Relaxed structures from a DFT study of an O vacancy near the interface of amorphous SiO2 on amorphous InGaZnO4 (model 2)

They can include metastable forms and reference structures, such as a clean host or a free molecule. Learned potentials proposed many of the starting structures, and made any amorphous part.

A periodic cell (Ga40In40O299Si70Zn40, charge +1, net moment 1 μB), relaxed in HSE06:
489
Lattice="11 11 0 -11 11 0 0 0 26.7144" pbc="T T T"
In -2.661 5.696 0.009
In 0.036 20.042 0.031
O -7.437 9.067 0.12
In 0.006 9.068 0.077
O 3.529 9.081 0.13
O 6.963 12.396 0.098
In -2.62 16.736 0.06
Zn 9.01 12.131 0.189
Zn -1.979 12.188 0.218
O -4.026 12.446 0.15
O -3.755 3.895 0.487
O -3.765 14.939 0.539
Zn -0.302 3.507 0.609
Zn -0.261 14.53 0.603
O -4.269 6.881 0.714
O 6.754 6.905 0.765
O -4.155 9.456 0.886
O 6.834 9.463 0.921
Zn -5.104 11.109 0.896
Zn 5.873 11.12 0.929
O 9.776 10.543 0.972
O -1.249 10.589 0.985
Ga -8.421 10.541 1.081
Ga 2.554 10.541 1.113
Zn 2.692 7.591 1.238
Zn 2.708 18.582 1.209
O -1.192 18.819 1.267
O -1.191 7.907 1.371
O -1.509 2.374 1.74
Zn 2.342 2.619 1.724
Zn 2.37 13.58 1.72
O 4 17.262 1.673
O 4.014 6.311 1.751
O 1.478 9.194 1.828
O 4.245 11.024 1.815
O -6.743 11.059 1.772
O -1.471 13.443 1.774
O 1.484 20.197 1.786
O 0.968 4.092 2.01
O -1.944 5.358 2.03
O 1.014 15.1 2.015
O -9.33 11.88 2.129
O 1.639 11.879 2.149
O -1.929 16.355 2.074
In 8.566 9.189 2.219
Zn -0.253 6.549 2.301
In -2.474 9.282 2.268
Zn -0.23 17.544 2.298
Zn -0.372 0.762 2.36
Zn -0.437 11.771 2.431
In -3.083 3.478 2.549
In -5.246 6.686 2.565
In 5.779 6.716 2.628
In -3.087 14.48 2.593
O 1.543 17.856 2.927
O 1.518 6.847 2.954
O -7.513 14.38 3.014
O 3.553 14.352 2.955
In 2.904 5.318 3.24
In 2.886 16.268 3.16
O 6.605 13.027 3.259
O -3.518 7.684 3.423
O -4.381 13.095 3.411
O 7.514 7.703 3.496
Ga -6.409 10.324 3.456
Ga 4.556 10.296 3.508
O 8.986 10.737 3.54
O -2.064 10.869 3.546
O -4.22 5.101 3.619
Ga 1.686 19.626 3.605
Ga 1.635 8.608 3.651
O -7.415 8.804 3.682
O -4.211 16.134 3.678
In 0.106 3.673 3.832
Ga -2.496 6.029 3.778
O 3.533 8.792 3.757
O 6.356 10.219 3.827
O -4.616 10.261 3.76
In 0.077 14.627 3.79
Ga -2.463 17.021 3.818
Zn 4.834 13.405 4.029
Zn -6.18 13.464 4.035
O 0.191 1.684 4.183
Ga 7.448 11.688 4.193
Zn 1.898 11.827 4.244
Zn -9.052 11.857 4.229
O 0.163 12.668 4.231
O -1.837 4.075 4.354
O -0.911 6.711 4.397
Ga -3.627 11.737 4.436
O -1.82 15.119 4.403
O 4.472 17.303 4.373
O -0.88 17.783 4.359
O 4.481 6.323 4.463
O -7.118 11.672 4.498
O 3.83 11.661 4.504
O -10.039 10.048 4.588
O 0.905 10.026 4.63
O 1.566 15.649 5.044
O 1.56 4.682 5.103
Zn -4.079 8.744 5.079
Zn 10.154 11.218 5.099
Zn 6.88 8.757 5.19
Zn -0.925 11.16 5.157
Ga 5.749 16.197 5.3
Ga -7.228 7.758 5.416
Ga -5.23 16.214 5.366
Ga 3.708 7.771 5.495
O 8.574 12.389 5.501
O 1.851 18.838 5.495
O 1.781 7.809 5.56
O -6.412 14.717 5.614
O 4.575 14.709 5.556
O -2.373 12.426 5.664
O -5.942 9.063 5.95
O 4.996 9.082 6.015
In 0.327 17.364 5.989
In 0.251 6.375 6.102
O -4.294 6.762 6.069
O -2.689 9.622 6.12
Ga 2.784 14.634 6.112
Ga 2.79 3.661 6.152
O 6.681 6.851 6.17
O -4.829 12.022 6.255
O 6.016 12.118 6.264
O 2.325 12.842 6.306
O -8.645 12.854 6.284
In -2.019 3.263 6.351
O -3.96 4.253 6.4
In -1.991 14.332 6.436
Ga 1.129 20.503 6.428
Ga 1.056 9.529 6.479
O 8.123 9.687 6.481
In -6.674 11.105 6.514
In 4.226 11.138 6.547
O -3.941 15.334 6.461
O -0.026 11.038 6.927
O -0.005 21.989 6.872
O -1.447 16.426 7.044
O 4.084 17.694 6.972
O -1.452 5.315 7.079
O 3.961 6.725 7.067
Zn 7.706 11.498 7.081
Ga -3.254 5.822 7.295
O -8.293 9.928 7.261
O 2.655 9.903 7.293
Zn -3.137 11.434 7.301
Zn -4.839 13.759 7.271
Zn 6.055 13.79 7.27
Ga 0.874 1.512 7.385
O -0.184 3.004 7.362
Zn -5.359 7.797 7.443
Ga 0.836 12.568 7.435
Ga -3.214 16.955 7.353
Zn 5.545 7.812 7.521
O -0.154 8.358 7.456
O -0.153 14.126 7.476
O -0.075 19.356 7.453
Ga -1.979 8.865 7.597
Ga -1.84 19.943 7.77
O 2.809 4.132 7.92
O 2.914 15.102 7.873
O 1.261 17.151 7.894
O 8.026 13.186 8.087
O 1.037 6.096 8.155
O -2.97 13.305 8.16
O -2.808 7.402 8.338
Ga 3.083 16.939 8.273
Ga 2.945 5.976 8.377
O -2.765 18.56 8.538
Zn -0.109 4.529 8.576
O -6.594 11.633 8.6
O 4.342 11.629 8.642
Zn -0.011 15.737 8.562
O -2.683 10.12 8.809
Zn -7.705 13.491 8.877
Zn 3.28 13.493 8.901
O -3.834 5.251 9.03
O -5.583 8.739 9.029
O -5.587 14.102 9.018
O -3.881 16.411 9.038
O 5.398 8.799 9.088
O -9.397 12.413 9.072
O 1.591 12.468 9.108
O 5.422 14.067 9.055
Ga 0.605 7.789 9.229
In -7.436 9.695 9.151
In 3.488 9.711 9.193
Ga 0.648 18.624 9.168
O 2.515 7.731 9.574
O 2.525 18.762 9.57
Ga -2.416 2.601 9.778
O 4.157 5.784 9.823
Ga -2.339 6.141 9.808
O 4.172 16.79 9.792
O -0.497 17.281 9.758
Ga -2.477 13.601 9.89
Ga -5.354 15.683 9.911
Ga 5.642 15.667 9.924
Ga -2.331 17.031 9.927
Zn 9.722 10.43 9.993
O -1.084 1.349 10.104
O -1.546 4.296 10.103
O 0.388 9.501 10.107
Zn -1.264 10.535 10.095
O -0.718 6.987 10.217
O -1.089 12.448 10.191
In -4.027 8.931 10.322
In -5.702 12.362 10.389
In 5.249 12.359 10.421
O 0.114 20.089 10.379
Ga 0.634 1.901 10.529
O -1.924 15.244 10.545
In 6.778 8.731 10.559
Ga 0.616 12.979 10.553
O -7.325 13.593 10.838
O 1 3.688 10.924
O 3.661 13.643 10.865
O 0.959 14.767 10.926
O -7.676 10.494 11.026
O 3.381 10.512 11.085
O -3.738 12.988 11.137
O 7.347 13.098 11.099
Ga 3.63 18.063 11.136
Ga 3.647 7.032 11.17
O -3.171 7.091 11.167
O -5.048 10.578 11.312
O 5.967 10.622 11.341
O -3.01 18.07 11.296
O 8.523 9.714 11.433
O -2.387 9.685 11.575
Ga 2.71 3.828 11.688
Ga 2.662 14.871 11.694
O -5.033 15.734 11.731
O 5.921 15.731 11.744
In -9.532 9.978 11.753
In 1.482 10.079 11.76
Zn -0.459 4.614 11.913
O -5.761 7.847 11.864
O 5.311 7.815 11.904
Zn -0.547 15.645 11.933
O 0.822 0.985 12.1
O 0.868 12.075 12.131
O 2.97 5.604 12.249
In -1.395 7.895 12.234
O 2.954 16.645 12.238
O 2.701 8.2 12.33
O 2.659 19.22 12.333
In -1.4 19.086 12.374
In 7.506 11.377 12.468
In -3.552 11.274 12.557
Zn -4.041 14.338 12.63
O -0.273 17.398 12.644
In -6.675 9.642 12.721
Zn 6.928 14.375 12.663
O -0.26 6.265 12.815
In -4.366 6.407 12.765
In 4.288 9.64 12.802
In -4.261 17.315 12.868
Zn 1.416 6.999 13.204
Zn 1.413 17.99 13.192
O 0.265 9.008 13.295
O 0.249 20.056 13.388
O 2.618 3.343 13.456
O -2.907 4.685 13.541
O 6.168 12.833 13.505
O 2.565 14.405 13.472
O -0.667 3.382 13.614
O -4.851 12.873 13.552
O -0.691 14.455 13.673
O -2.98 15.675 13.662
O -2.88 7.531 13.819
O 2.386 10.436 13.814
O -8.602 10.479 13.801
In 0.962 2.038 13.876
O 8.907 11.469 13.861
O -2.125 11.644 13.891
In 0.915 13.096 13.904
O -2.861 18.595 13.906
O -5.394 10.49 14.115
O 5.549 10.476 14.175
In 3.447 5.032 14.278
In 3.439 16.068 14.274
O -5.748 6.188 14.411
O 5.253 6.202 14.419
Si 1.077 9.807 14.491
Si 1.12 20.858 14.534
Si -1.826 4.029 14.581
Si -1.85 15.041 14.666
Si -5.414 11.981 14.779
Si 5.575 11.982 14.764
O 0.108 11.022 14.988
O -10.866 11.055 15.048
O 2.146 6.451 15.08
O 2.138 17.495 15.08
Si -1.528 10.916 15.165
Si 9.497 10.884 15.206
O 4.125 12.534 15.226
O -2.03 9.407 15.338
O -6.876 12.468 15.268
O -2.701 2.946 15.415
Si -2.856 8.04 15.352
O 9.031 9.378 15.509
O -2.669 13.96 15.546
Si -2.88 19.063 15.46
O -6.986 8.205 15.612
O 3.977 8.205 15.6
O 1.628 2.435 15.724
Si -5.719 7.204 15.709
Si 5.257 7.221 15.716
O 1.378 8.853 15.749
O 1.608 13.419 15.748
O -1.144 4.934 15.763
O -4.418 8.115 15.795
O 6.538 8.163 15.821
O -1.146 15.996 15.792
O 1.443 19.915 15.792
Si 2.48 7.722 16.047
O -4.433 12.085 16.073
O 6.556 12.116 16.055
Si -7.855 13.382 16.148
Si 3.134 13.398 16.143
Si 2.511 18.749 16.062
O 3.878 3.948 16.159
O 3.836 14.974 16.163
O -2.17 7.144 16.479
O -1.859 11.677 16.54
O 9.134 11.725 16.519
Si 7.95 12.808 16.498
Si -3.045 12.764 16.555
O -2.308 18.101 16.595
O -5.923 6.192 16.951
O 5.061 6.199 16.953
Si -1.609 5.768 17.077
Si -1.612 16.766 17.143
Si 4.662 4.71 17.427
Si 4.632 15.719 17.429
O 2.524 7.472 17.622
O 2.551 18.485 17.636
O -7.843 12.943 17.684
O 3.169 12.938 17.675
O -5.042 14.886 17.819
O 5.903 14.861 17.832
O -2.766 5.007 17.904
O 7.937 13.377 18.003
O -2.663 15.91 18.008
O -3.098 13.291 18.076
O -0.462 6.139 18.153
O -0.439 17.194 18.165
O 0.754 0.771 18.418
O 0.757 11.775 18.415
Si -3.625 3.791 18.508
Si -3.606 14.736 18.559
O 3.674 4.781 18.671
O 3.64 15.82 18.667
Si -8.985 12.762 18.801
Si 2.03 12.752 18.799
Si 2.564 7.889 19.183
Si 2.582 18.91 19.197
O 1.395 3.175 19.268
O -1.129 9.772 19.252
O 1.421 14.167 19.278
O -1.121 20.768 19.261
O -8.001 9.448 19.44
O 2.983 9.425 19.43
Si -0.136 11.039 19.564
Si 10.868 11.038 19.573
Si -0.158 6.53 19.704
Si -0.133 17.549 19.724
O 1.119 7.506 19.764
O 1.139 18.53 19.784
O 3.642 7.019 19.988
O 2.907 12.045 19.964
O -8.105 12.072 19.974
O 3.653 18.041 20.013
O -3.663 3.832 20.111
Si 3.801 5.434 20.156
O -3.693 14.795 20.157
Si 3.803 16.452 20.158
O -1.055 1.127 20.357
O -1.316 7.421 20.419
O -1.056 12.125 20.355
O 0.115 5.136 20.5
Si -8.428 10.59 20.518
Si 2.566 10.568 20.51
O 0.142 16.142 20.496
O -1.296 18.425 20.45
Si -1.703 8.985 20.594
O -10.023 10.489 20.63
O 0.971 10.482 20.619
Si -1.696 19.987 20.606
Si 1.253 3.988 20.66
Si 1.274 14.988 20.665
O 5.265 16.253 20.731
O 5.25 5.249 20.767
O 2.645 4.737 21.028
O -3.29 9.05 20.963
O 7.714 9.052 20.958
O 2.664 15.74 21.041
Si -4.526 15.429 21.39
Si 6.495 15.442 21.352
O 0.984 2.872 21.794
O -1.166 9.969 21.827
O 9.832 9.977 21.835
Si -1.585 11.581 21.794
Si 9.409 11.587 21.795
O 0.997 13.873 21.798
O -3.203 11.533 21.907
O 7.789 11.539 21.89
O 3.207 10.422 21.955
O -7.775 10.46 21.958
O -3.614 5.463 22.192
Si -3.728 10.007 22.228
Si 7.262 10.014 22.213
O 5.865 14.255 22.236
O -3.64 16.442 22.243
O -5.317 9.885 22.321
O 5.674 9.877 22.299
O -5.156 14.239 22.27
O -0.951 1.513 22.946
O -0.943 12.509 22.942
Si -6.579 10.602 23.007
Si 4.413 10.594 22.99
Si 0.465 2.27 23.187
Si 0.468 13.27 23.188
O 4.849 12.104 23.329
O -1.362 4.987 23.39
O -2.16 7.393 23.351
O -6.136 12.098 23.398
O -1.364 16.01 23.402
O -2.206 18.404 23.358
Si -2.725 5.872 23.473
Si -2.738 16.875 23.508
Si -5.708 13.624 23.63
Si 5.295 13.622 23.584
O -3.127 9.713 23.714
O 7.856 9.736 23.705
O -9.605 12.231 24.029
O 1.39 12.228 24.037
O 0.473 3.483 24.237
O -7.056 14.366 24.193
O 3.951 14.359 24.164
O 0.465 14.486 24.234
O 0.946 6.009 24.303
O 0.966 17.005 24.278
Si -2.097 8.643 24.377
O -7.088 9.896 24.352
O 3.93 9.911 24.359
Si -2.128 19.66 24.375
Si -0.218 4.899 24.498
Si -0.209 15.91 24.497
O 6.45 13.786 24.718
O -3.474 5.614 24.848
O 3.218 7.363 24.806
O -4.556 13.817 24.763
O 3.259 18.34 24.793
O -0.688 20.152 24.829
O -0.669 9.152 24.852
O -3.449 16.625 24.904
Si 2.064 6.391 25.405
O -5.378 8.328 25.444
Si -6.962 8.652 25.355
Si 4.012 8.666 25.37
Si 2.09 17.378 25.378
O 5.586 8.309 25.486
Si 1.221 1.287 25.652
Si 3.466 3.542 25.72
Si 1.214 12.286 25.66
Si 3.474 14.524 25.694
O -2.798 8.13 25.78
O 8.167 8.178 25.783
O 2.779 4.985 25.926
O 2.784 15.965 25.902
O -0.789 4.91 26.035
O -0.762 15.933 26.042
O -0.202 1.827 26.193
O -0.201 12.852 26.197
O 2.385 13.382 26.248
O 2.377 2.393 26.256
O -9.437 10.829 26.251
O 1.541 10.832 26.275
Si 6.361 13.858 26.335
Si -4.643 13.902 26.381
Si -4.219 8.228 26.53
O 1.323 7.16 26.614
Si 6.76 8.239 26.556
O 4.767 14.156 26.64
O 1.346 18.164 26.575
O -6.244 14.188 26.678

A periodic cell (Ga40In40O299Si70Zn40), relaxed in HSE06:
489
Lattice="11 11 0 -11 11 0 0 0 26.7144" pbc="T T T"
In -2.657 5.688 0.035
O -7.446 9.065 0.117
In 0.001 9.059 0.084
O 3.523 9.081 0.132
O -4.039 12.423 0.129
O 6.958 12.397 0.118
In -2.647 16.717 0.055
In 0.019 20.044 0.057
Zn 9.008 12.138 0.206
Zn -1.987 12.17 0.212
O -3.762 3.892 0.51
O -3.775 14.918 0.527
Zn -0.295 3.507 0.618
Zn -0.289 14.525 0.613
O -4.271 6.873 0.719
O 6.732 6.895 0.754
O -4.167 9.447 0.891
O 6.835 9.459 0.925
Zn -5.112 11.103 0.91
O -1.253 10.576 0.987
O 9.766 10.552 0.991
Zn 5.886 11.12 0.973
Ga -8.432 10.539 1.084
Ga 2.546 10.542 1.123
Zn 2.684 7.59 1.243
Zn 2.702 18.576 1.213
O -1.206 18.842 1.301
O -1.205 7.891 1.365
O -1.504 2.384 1.746
Zn 2.342 2.604 1.735
O 4.001 6.305 1.743
Zn 2.337 13.579 1.73
O 3.997 17.258 1.679
O 1.471 9.187 1.829
O -6.753 11.05 1.777
O 4.237 11.022 1.823
O -1.499 13.418 1.752
O 1.48 20.193 1.787
O 0.976 4.085 2.019
O -1.942 5.347 2.046
O 0.988 15.088 2.019
O -9.343 11.874 2.128
O -1.942 16.342 2.054
O 1.634 11.87 2.165
Zn -0.268 6.551 2.326
In 8.546 9.212 2.258
In -2.483 9.269 2.272
Zn -0.247 17.544 2.305
Zn -0.403 0.761 2.396
Zn -0.445 11.77 2.438
In -3.087 3.45 2.581
In -5.25 6.671 2.575
In 5.764 6.707 2.625
In -3.096 14.459 2.593
O 3.541 14.355 2.94
O 1.537 17.851 2.911
O 1.509 6.844 2.958
O -7.496 14.378 2.996
In 2.892 5.307 3.235
In 2.879 16.27 3.175
O 6.603 13.016 3.312
O -3.523 7.67 3.429
O -4.392 13.069 3.402
O 7.503 7.679 3.483
Ga -6.417 10.306 3.461
Ga 4.55 10.283 3.51
O -2.07 10.853 3.548
O -4.222 5.086 3.627
O 8.944 10.768 3.565
Ga 1.679 19.61 3.61
Ga 1.632 8.604 3.658
O -7.419 8.785 3.678
O -4.228 16.113 3.655
In 0.106 3.659 3.838
Ga -2.5 6.013 3.794
O 3.526 8.782 3.761
O -4.622 10.243 3.756
O 6.348 10.201 3.811
In 0.081 14.642 3.821
Ga -2.477 17.002 3.804
Zn -6.188 13.448 4.037
Zn 4.815 13.406 4.006
O 0.194 1.674 4.194
Zn -9.066 11.825 4.228
O 0.144 12.669 4.222
Ga 7.377 11.684 4.343
Zn 1.894 11.841 4.291
O -0.886 17.746 4.345
O -1.832 4.073 4.367
O -0.92 6.713 4.41
Ga -3.638 11.72 4.439
O -1.84 15.094 4.383
O 4.471 17.287 4.382
O 4.461 6.304 4.455
O 3.843 11.65 4.524
O -7.132 11.657 4.494
O 0.906 10.024 4.633
O 0.951 21.026 4.588
O 1.573 15.656 5.037
O 1.559 4.672 5.106
Zn -4.089 8.729 5.085
Zn 10.139 11.177 5.107
Zn 6.915 8.732 5.185
Zn -0.928 11.148 5.158
Ga 5.746 16.172 5.311
Ga -7.236 7.745 5.423
Ga -5.234 16.193 5.351
Ga 3.711 7.752 5.497
O 1.848 18.823 5.49
O 1.779 7.801 5.565
O 8.621 12.392 5.552
O -6.418 14.706 5.611
O 4.574 14.683 5.551
O -2.381 12.403 5.665
O -5.948 9.051 5.947
O 5.013 9.05 6.01
In 0.279 17.414 6.032
In 0.247 6.369 6.114
O -4.3 6.742 6.076
O 6.657 6.805 6.133
O -2.699 9.607 6.124
Ga 2.779 14.631 6.102
Ga 2.791 3.658 6.163
O -4.842 12.007 6.248
O 6.127 12.035 6.226
O -8.615 12.848 6.311
O 2.283 12.849 6.264
In -1.992 3.261 6.374
O -3.955 4.232 6.404
O 8.173 9.638 6.394
In -1.995 14.306 6.431
O -3.936 15.3 6.433
Ga 1.112 20.486 6.448
Ga 1.065 9.524 6.482
In -6.695 11.106 6.518
In 4.309 11.078 6.534
O -10.973 11 6.857
O -0.026 11.025 6.928
O -1.44 16.381 7.012
O 4.077 17.683 6.978
O -1.449 5.307 7.09
O 3.961 6.724 7.075
Zn 7.845 11.433 7.16
Ga -3.257 5.805 7.301
O -8.293 9.907 7.259
O 2.673 9.905 7.277
Zn -3.154 11.416 7.303
Zn 6.122 13.721 7.269
Zn -4.842 13.75 7.27
Ga -3.208 16.936 7.316
Ga 0.89 1.507 7.396
O -0.156 3.009 7.383
Zn -5.367 7.786 7.445
Ga 0.835 12.559 7.432
Zn 5.576 7.781 7.522
O -0.152 8.354 7.459
O -0.173 14.097 7.498
O -0.085 19.34 7.456
Ga -1.98 8.855 7.6
O 2.803 4.136 7.928
O 2.911 15.087 7.864
O 1.254 17.134 7.91
Ga -1.902 20.033 7.882
O 8.043 13.192 8.109
O 1.037 6.098 8.167
O -2.987 13.28 8.16
O -2.803 7.388 8.337
Ga 3.069 16.922 8.271
Ga 2.946 5.98 8.384
O -2.763 18.47 8.443
Zn -0.086 4.521 8.605
O -6.599 11.618 8.606
O 4.375 11.627 8.607
Zn -0.02 15.724 8.56
O -2.689 10.107 8.813
Zn -7.715 13.491 8.889
Zn 3.292 13.482 8.881
O -3.838 5.25 9.037
O -5.588 8.731 9.03
O -5.61 14.089 9.009
O 5.426 14.062 9.028
O -3.895 16.352 9.003
O 5.413 8.799 9.075
O -9.4 12.408 9.093
O 1.605 12.453 9.099
Ga 0.606 7.793 9.234
In -7.445 9.686 9.155
In 3.502 9.707 9.176
Ga 0.616 18.631 9.178
O 2.517 7.738 9.574
O 2.505 18.773 9.582
Ga -2.401 2.604 9.802
O 4.156 5.786 9.826
Ga -2.338 6.142 9.81
Zn 9.575 10.405 9.842
O 4.16 16.785 9.789
O -0.509 17.265 9.76
Ga -2.479 13.601 9.882
Ga -5.36 15.674 9.903
Ga 5.632 15.66 9.915
Ga -2.359 17.042 9.867
O -1.543 4.311 10.116
O 0.381 9.504 10.108
Zn -1.273 10.535 10.098
O -1.102 1.342 10.17
O -0.718 6.996 10.225
O -1.088 12.447 10.184
In -4.04 8.928 10.331
In -5.706 12.361 10.383
In 5.263 12.368 10.407
Ga 0.616 1.882 10.548
Ga 0.619 12.976 10.536
O -1.934 15.246 10.523
O 0.047 20.032 10.473
In 6.794 8.786 10.555
O -7.319 13.601 10.85
O 3.674 13.65 10.847
O 0.993 3.682 10.926
O 0.966 14.762 10.911
O -7.697 10.487 11.029
O 3.381 10.518 11.06
O -3.741 12.987 11.134
O 7.334 13.122 11.104
Ga 3.616 18.067 11.132
Ga 3.66 7.042 11.169
O -3.171 7.093 11.17
O -3.01 18.092 11.243
O -5.06 10.58 11.314
O 5.957 10.652 11.364
O 8.502 9.743 11.491
O -2.395 9.686 11.579
Ga 2.701 3.829 11.689
Ga 2.669 14.873 11.68
O -5.03 15.746 11.724
O 5.911 15.735 11.739
In -9.556 9.969 11.753
In 1.49 10.08 11.75
Zn -0.457 4.619 11.918
O 5.32 7.835 11.891
O -5.764 7.852 11.86
Zn -0.546 15.673 11.883
O 0.851 0.988 12.124
O 0.872 12.076 12.118
O 2.964 5.612 12.241
In -1.393 7.9 12.233
O 2.954 16.643 12.231
O 2.712 8.21 12.328
In -1.352 19.109 12.272
O 2.662 19.218 12.345
In 7.543 11.403 12.462
In -3.559 11.279 12.556
Zn -4.04 14.349 12.619
O -0.274 17.399 12.64
In -6.691 9.649 12.726
Zn 6.91 14.383 12.671
O -0.256 6.271 12.821
In -4.374 6.412 12.759
In 4.307 9.662 12.78
In -4.231 17.337 12.835
Zn 1.425 7.005 13.194
Zn 1.392 18.019 13.209
O 0.272 9.012 13.294
O 0.269 20.039 13.423
O 2.613 3.357 13.463
O 6.18 12.832 13.519
O 2.582 14.401 13.461
O -0.674 3.396 13.624
O -2.922 4.689 13.553
O -4.847 12.886 13.555
O -2.973 15.682 13.649
O -0.682 14.461 13.653
O -2.88 7.53 13.822
O -8.58 10.471 13.817
O 2.39 10.454 13.801
In 0.954 2.05 13.886
O -2.127 11.633 13.89
O 8.926 11.556 13.878
In 0.922 13.106 13.885
O -2.826 18.6 13.863
O -5.39 10.501 14.113
O 5.536 10.472 14.196
In 3.465 5.043 14.261
In 3.429 16.08 14.26
O -5.752 6.195 14.413
O 5.27 6.202 14.397
Si 1.088 9.816 14.482
Si -9.862 9.861 14.549
Si -1.835 4.036 14.589
Si -1.84 15.045 14.644
Si -5.411 11.991 14.777
Si 5.584 11.978 14.773
O 0.112 11.023 14.989
O -10.85 11.064 15.049
O 2.164 6.459 15.076
O 2.136 17.505 15.087
Si -1.523 10.912 15.163
Si 9.51 10.915 15.198
O 4.138 12.544 15.236
O -2.02 9.402 15.348
O -6.874 12.475 15.268
O -2.708 2.965 15.442
Si -2.856 8.04 15.354
Si -2.85 19.071 15.41
O 9.017 9.415 15.47
O -2.66 13.958 15.52
O -6.983 8.209 15.627
O 4.005 8.204 15.6
O 1.627 2.442 15.733
Si -5.717 7.207 15.711
Si 5.283 7.215 15.696
O 1.407 8.866 15.741
O 1.611 13.426 15.735
O -1.146 4.945 15.765
O -4.419 8.123 15.793
O 6.571 8.143 15.796
O -1.14 15.986 15.787
O 1.456 19.934 15.823
Si 2.504 7.731 16.039
O -4.431 12.098 16.074
O 6.567 12.108 16.065
Si -7.854 13.39 16.145
Si 3.135 13.409 16.136
Si 2.514 18.754 16.072
O 3.88 3.954 16.152
O 3.834 14.987 16.162
O -2.185 7.144 16.492
O -1.858 11.679 16.536
O 9.154 11.739 16.529
Si -3.036 12.775 16.54
Si 7.956 12.808 16.508
O -2.242 18.135 16.554
O 5.087 6.193 16.937
O -5.91 6.195 16.956
Si -1.613 5.77 17.082
Si -1.611 16.778 17.121
Si 4.662 4.715 17.418
Si 4.636 15.723 17.428
O 2.541 7.483 17.616
O 2.556 18.468 17.644
O -7.838 12.949 17.683
O 3.162 12.952 17.671
O -5.061 14.873 17.835
O 5.904 14.862 17.834
O -2.759 5.001 17.918
O 7.933 13.37 18.018
O -2.706 15.955 17.969
O -3.075 13.322 18.057
O -0.462 6.143 18.154
O -0.449 17.174 18.172
O 0.756 0.771 18.417
O 0.755 11.777 18.412
Si -3.626 3.787 18.515
Si -3.607 14.756 18.542
O 3.663 4.806 18.654
O 3.648 15.822 18.672
Si -8.98 12.76 18.797
Si 2.025 12.76 18.793
Si 2.571 7.897 19.177
Si 2.579 18.901 19.201
O 1.4 3.173 19.27
O -1.125 9.771 19.252
O 1.411 14.171 19.276
O -1.121 20.766 19.261
O -8.007 9.44 19.438
O 2.988 9.433 19.428
Si -0.134 11.04 19.562
Si 10.867 11.038 19.57
Si -0.15 6.533 19.702
Si -0.14 17.542 19.725
O 1.124 7.514 19.754
O 1.132 18.524 19.782
O 3.643 7.029 19.993
O -8.102 12.065 19.969
O 2.905 12.055 19.958
O 3.646 18.037 20.028
O -3.671 3.832 20.119
Si 3.804 5.442 20.144
O -3.673 14.81 20.145
Si 3.802 16.448 20.165
O -1.058 1.126 20.354
O -1.307 7.421 20.424
O -1.056 12.125 20.354
O -1.3 18.424 20.45
O 0.129 5.141 20.498
Si -8.429 10.585 20.515
Si 2.57 10.577 20.506
O 0.138 16.14 20.506
Si -1.698 8.984 20.595
O -10.024 10.49 20.628
O 0.975 10.487 20.617
Si -1.697 19.986 20.607
Si 1.262 3.989 20.659
Si 1.268 14.985 20.667
O -5.742 16.249 20.741
O 5.259 16.251 20.75
O 2.657 4.736 21.022
O -3.285 9.048 20.961
O 7.714 9.051 20.962
O 2.66 15.732 21.042
Si -4.52 15.435 21.375
Si 6.492 15.439 21.365
O 0.99 2.875 21.794
O -1.162 9.97 21.826
O 9.834 9.978 21.834
Si -1.585 11.58 21.793
Si 9.409 11.588 21.794
O 0.994 13.865 21.797
O 3.215 10.436 21.95
O -3.203 11.53 21.901
O 7.789 11.537 21.894
O -7.777 10.449 21.955
O -3.618 5.457 22.209
Si -3.727 10.005 22.225
Si 7.264 10.012 22.221
O 5.868 14.248 22.25
O -3.641 16.453 22.231
O -5.317 9.881 22.314
O 5.676 9.875 22.307
O -5.155 14.248 22.257
O -0.952 1.519 22.939
O -0.946 12.507 22.942
Si -6.579 10.599 23.001
Si 4.414 10.594 22.995
Si 0.465 2.272 23.186
Si 0.466 13.267 23.19
O 4.857 12.1 23.345
O -1.361 4.988 23.395
O -2.169 7.392 23.356
O -6.139 12.101 23.372
O -1.372 16.004 23.398
O -2.202 18.402 23.362
Si -2.726 5.869 23.487
Si -2.742 16.875 23.503
Si -5.711 13.626 23.615
Si 5.298 13.619 23.6
O -3.126 9.715 23.711
O 7.861 9.733 23.71
O -9.612 12.227 24.027
O 1.388 12.226 24.038
O 0.476 3.485 24.234
O -7.06 14.362 24.181
O 3.951 14.355 24.172
O 0.461 14.486 24.229
O 0.948 6.009 24.302
O 0.954 17.004 24.28
Si -2.103 8.643 24.382
O -7.079 9.897 24.351
O 3.917 9.904 24.354
Si -2.127 19.655 24.385
Si -0.216 4.9 24.503
Si -0.219 15.906 24.498
O -4.56 13.809 24.748
O 6.451 13.785 24.735
O 3.224 7.359 24.809
O 3.244 18.344 24.787
O -0.691 20.149 24.846
O -3.464 5.609 24.867
O -0.674 9.147 24.856
O -3.464 16.619 24.892
Si 2.067 6.388 25.405
O -5.389 8.312 25.448
Si -6.969 8.65 25.355
Si 4.01 8.667 25.375
Si 2.079 17.379 25.379
O 5.588 8.324 25.485
Si 1.211 1.284 25.652
Si 3.46 3.533 25.711
Si 1.209 12.285 25.663
Si 3.469 14.524 25.702
O -2.81 8.137 25.782
O 8.163 8.164 25.786
O 2.779 4.979 25.918
O 2.78 15.968 25.898
O -0.785 4.907 26.04
O -0.779 15.925 26.038
O -0.211 1.83 26.188
O 2.37 2.39 26.248
O -0.209 12.848 26.19
O 2.378 13.384 26.249
O -9.445 10.827 26.25
O 1.539 10.833 26.28
Si -4.65 13.883 26.368
Si 6.356 13.858 26.354
Si -4.229 8.22 26.536
O 1.322 7.158 26.61
Si 6.757 8.238 26.562
O 4.761 14.159 26.649
O 1.336 18.161 26.577
O -6.25 14.172 26.663
